Relaxed structures from a DFT study of Zn on Ru's site in Ru (P63/mmc)

They can include metastable forms and reference structures, such as a clean host or a free molecule. Learned potentials proposed many of the starting structures, and made any amorphous part.

A periodic cell (Ru95Zn), relaxed in PBEsol:
96
Lattice="10.764 0 0 -5.382 9.3219 0 0 0 12.7418" pbc="T T T"
Zn 0.003 1.555 1.057
Ru 2.712 1.556 1.057
Ru 5.386 1.554 1.057
Ru 8.059 1.556 1.057
Ru -1.351 3.9 1.057
Ru 1.358 3.9 1.057
Ru 4.04 3.885 1.057
Ru 6.732 3.885 1.057
Ru -2.687 6.216 1.057
Ru 0.004 6.217 1.057
Ru 2.694 6.216 1.056
Ru 5.386 6.216 1.057
Ru -4.025 8.531 1.057
Ru -1.341 8.546 1.056
Ru 1.348 8.546 1.057
Ru 4.032 8.531 1.056
Ru 1.35 0.778 3.206
Ru 4.041 0.78 3.183
Ru 6.73 0.78 3.183
Ru 9.421 0.778 3.207
Ru 0.004 3.109 3.206
Ru 2.694 3.108 3.178
Ru 5.386 3.11 3.184
Ru 8.077 3.108 3.178
Ru -1.344 5.439 3.183
Ru 1.351 5.439 3.183
Ru 4.041 5.438 3.183
Ru 6.73 5.438 3.184
Ru -2.689 7.768 3.183
Ru 0.004 7.77 3.182
Ru 2.696 7.768 3.183
Ru 5.386 7.77 3.178
Ru 0.004 1.555 5.303
Ru 2.696 1.552 5.304
Ru 5.386 1.555 5.304
Ru 8.076 1.552 5.304
Ru -1.34 3.888 5.304
Ru 1.347 3.888 5.304
Ru 4.038 3.884 5.302
Ru 6.734 3.884 5.302
Ru -2.687 6.216 5.304
Ru 0.004 6.216 5.303
Ru 2.694 6.216 5.304
Ru 5.386 6.219 5.302
Ru -4.03 8.547 5.304
Ru -1.342 8.546 5.303
Ru 1.349 8.546 5.303
Ru 4.037 8.547 5.304
Ru 1.349 0.778 7.427
Ru 4.04 0.782 7.428
Ru 6.731 0.782 7.427
Ru 9.423 0.778 7.428
Ru 0.004 3.108 7.428
Ru 2.694 3.108 7.428
Ru 5.386 3.11 7.428
Ru 8.077 3.108 7.428
Ru -1.345 5.437 7.427
Ru 1.352 5.437 7.428
Ru 4.041 5.439 7.427
Ru 6.73 5.439 7.428
Ru -2.691 7.768 7.428
Ru 0.004 7.769 7.428
Ru 2.698 7.768 7.428
Ru 5.386 7.77 7.428
Ru 0.004 1.555 9.552
Ru 2.696 1.552 9.552
Ru 5.386 1.555 9.551
Ru 8.076 1.552 9.552
Ru -1.34 3.888 9.552
Ru 1.347 3.888 9.552
Ru 4.038 3.884 9.553
Ru 6.734 3.884 9.553
Ru -2.687 6.216 9.551
Ru 0.003 6.216 9.552
Ru 2.694 6.216 9.551
Ru 5.386 6.219 9.553
Ru -4.03 8.547 9.552
Ru -1.342 8.546 9.552
Ru 1.349 8.546 9.552
Ru 4.037 8.547 9.552
Ru 1.349 0.778 11.649
Ru 9.422 0.778 11.649
Ru 0.003 3.109 11.649
Ru 4.041 0.78 11.672
Ru 6.73 0.78 11.672
Ru 2.694 3.108 11.677
Ru 5.386 3.11 11.672
Ru 8.077 3.108 11.677
Ru -1.344 5.439 11.672
Ru 1.351 5.439 11.672
Ru 4.041 5.438 11.671
Ru 6.73 5.438 11.672
Ru -2.689 7.768 11.672
Ru 0.004 7.769 11.674
Ru 2.695 7.768 11.672
Ru 5.385 7.77 11.677
